Relaxed structures: Pmn21 Ag3AsS4(010) on R-3m YOF(0001)

1 cell of Ag3AsS4(010) on 4 of YOF(0001), with [001] along [10-10]; the film is strained by +0.0% and −2.0% in the plane and +1.3% along its normal. The learned potential PET-MAD placed the film on the substrate, for up to three pairs of terminations. DFT then relaxed up to 6 Å on each side of the interface, with the rest of the substrate held and the rest of the film rigid, and the same atoms of each slab alone.

The interface (24 Ag, 8 As, 24 F, 24 O, 32 S and 24 Y atoms), relaxed in r2SCAN+rVV10:
136
Lattice="0 6.5576 0 -7.5721 0 0 0 0 60.48" pbc="T T F"
F -5.676 1.097 7.351
F -1.891 1.097 7.351
F -7.569 4.375 7.351
F -3.784 4.375 7.351
Y -3.786 2.186 8.413
Y 0 2.186 8.413
Y -5.679 5.464 8.413
Y -1.893 5.464 8.413
O -7.571 0 8.984
O -3.784 0 8.984
O -5.678 3.279 8.984
O -1.891 3.279 8.984
O -3.786 2.186 10.669
O 0.001 2.186 10.669
O -5.678 5.465 10.669
O -1.893 5.465 10.669
Y -3.787 0.001 11.232
Y -0.001 0.001 11.232
Y -5.68 3.279 11.232
Y -1.894 3.279 11.232
F -5.679 1.093 12.291
F -1.893 1.093 12.291
F -3.786 4.372 12.291
F 0 4.372 12.291
F -3.786 0 13.648
F 0 0 13.648
F -5.679 3.279 13.648
F -1.893 3.279 13.648
Y -5.679 1.093 14.694
Y -1.893 1.093 14.694
Y -3.786 4.372 14.694
Y 0 4.372 14.694
O -3.786 2.186 15.25
O 0 2.186 15.25
O -5.679 5.465 15.25
O -1.893 5.465 15.25
O -5.679 1.093 16.967
O -1.893 1.093 16.967
O -3.786 4.372 16.967
O 0 4.372 16.967
Y -3.786 2.186 17.522
Y 0 2.186 17.522
Y -5.679 5.465 17.522
Y -1.893 5.465 17.522
F -3.786 0 18.569
F 0 0 18.569
F -5.679 3.279 18.569
F -1.893 3.279 18.569
F -7.569 2.188 19.933
F -3.79 2.188 19.932
F -5.678 5.463 19.937
F -1.895 5.463 19.94
Y -5.681 3.279 20.996
Y -1.894 3.286 20.993
Y -3.786 6.555 20.979
Y -0.001 6.556 20.977
O -5.679 1.096 21.545
O -1.895 1.109 21.532
O -7.569 4.366 21.554
O -3.792 4.362 21.558
O -3.772 6.555 23.208
O -0.016 6.557 23.205
O -5.686 3.267 23.28
O -1.889 3.291 23.271
Y -5.679 1.081 23.788
Y -1.895 1.094 23.778
Y -7.571 4.393 23.826
Y -3.79 4.384 23.828
F -5.679 5.529 24.723
F -3.765 2.083 24.923
F -0.028 2.056 24.948
F -1.891 5.536 24.858
S -7.522 4.822 26.916
S -3.827 4.824 26.913
Ag -0.16 0.648 27.409
Ag -3.603 0.626 27.484
As -5.673 4.226 27.941
S -5.671 2.03 27.959
Ag -1.891 4.507 28.472
S -1.87 1.902 28.736
S -5.66 5.215 29.912
Ag -5.656 1.303 30.379
As -1.869 0.944 30.716
S -1.873 5.321 30.825
Ag -7.228 4.085 31.477
Ag -4.094 4.082 31.48
S -3.626 1.639 31.824
S -0.116 1.643 31.825
S -7.412 4.914 33.925
S -3.899 4.915 33.927
Ag -3.517 0.827 34.265
Ag -0.213 0.799 34.253
S -5.668 2.051 35.082
As -5.656 4.237 35.059
Ag -1.862 4.519 35.359
S -1.853 1.923 35.777
S -5.632 5.202 37.03
Ag -5.656 1.227 37.455
As -1.87 0.963 37.748
S -1.872 5.335 37.731
Ag -7.297 4.104 38.541
Ag -3.994 4.082 38.553
S -3.626 1.639 38.882
S -0.116 1.643 38.883
S -7.412 4.914 40.982
S -3.899 4.915 40.985
Ag -3.517 0.827 41.323
Ag -0.213 0.799 41.311
S -5.668 2.051 42.14
As -5.656 4.237 42.117
Ag -1.862 4.519 42.417
S -1.853 1.923 42.835
S -5.632 5.202 44.088
Ag -5.656 1.227 44.513
As -1.87 0.963 44.806
S -1.872 5.335 44.789
Ag -7.297 4.104 45.598
Ag -3.994 4.082 45.611
S -3.626 1.639 45.94
S -0.116 1.643 45.94
S -7.412 4.914 48.04
S -3.899 4.915 48.043
Ag -3.517 0.827 48.381
Ag -0.213 0.799 48.369
As -5.656 4.231 49.134
S -5.658 2.046 49.182
Ag -1.872 4.489 49.584
S -1.856 1.853 49.957
S -5.651 5.237 51.088
Ag -5.652 1.305 51.607
As -1.865 0.927 51.976
S -1.864 5.294 51.996
Ag -7.348 3.783 52.127
Ag -3.955 3.783 52.131
S -3.615 1.582 53.108
S -0.116 1.585 53.111

The strained slab of Pmn21 Ag3AsS4(010) alone (24 Ag, 8 As and 32 S atoms), relaxed in r2SCAN+rVV10:
64
Lattice="0 6.5576 0 -7.5721 0 0 0 0 40.32" pbc="T T F"
S -7.419 4.858 6.989
S -3.88 4.856 6.989
Ag -3.575 0.514 7.958
Ag -0.158 0.516 7.955
S -5.652 2.028 8.131
As -5.65 4.226 8.107
Ag -1.863 4.608 8.5
S -1.866 1.971 9.009
S -5.647 5.182 10.115
Ag -5.651 1.259 10.554
S -1.864 5.328 10.94
As -1.864 0.959 10.961
Ag -7.245 4.103 11.702
Ag -4.056 4.101 11.709
S -3.62 1.639 12.059
S -0.11 1.643 12.06
S -7.405 4.915 14.16
S -3.893 4.915 14.162
Ag -3.511 0.827 14.5
Ag -0.206 0.799 14.488
S -5.661 2.052 15.317
As -5.649 4.238 15.294
Ag -1.856 4.52 15.594
S -1.846 1.923 16.012
S -5.626 5.203 17.265
Ag -5.65 1.228 17.69
As -1.864 0.963 17.983
S -1.866 5.336 17.967
Ag -7.29 4.105 18.776
Ag -3.988 4.082 18.788
S -3.62 1.639 19.117
S -0.11 1.643 19.118
S -7.405 4.915 21.218
S -3.893 4.915 21.22
Ag -0.206 0.799 21.546
Ag -3.511 0.827 21.558
S -5.661 2.052 22.375
As -5.649 4.238 22.352
Ag -1.856 4.52 22.652
S -1.846 1.923 23.07
S -5.626 5.203 24.323
Ag -5.65 1.228 24.748
As -1.864 0.963 25.041
S -1.866 5.336 25.024
Ag -7.29 4.105 25.834
Ag -3.988 4.082 25.846
S -3.62 1.639 26.175
S -0.11 1.643 26.175
S -7.405 4.915 28.275
S -3.893 4.915 28.278
Ag -3.511 0.827 28.616
Ag -0.206 0.799 28.604
S -5.651 2.047 29.417
As -5.649 4.232 29.369
Ag -1.865 4.489 29.819
S -1.85 1.854 30.192
S -5.645 5.237 31.323
Ag -5.646 1.306 31.842
As -1.858 0.927 32.211
S -1.858 5.295 32.231
Ag -7.341 3.783 32.363
Ag -3.949 3.783 32.366
S -3.608 1.583 33.343
S -0.109 1.585 33.346
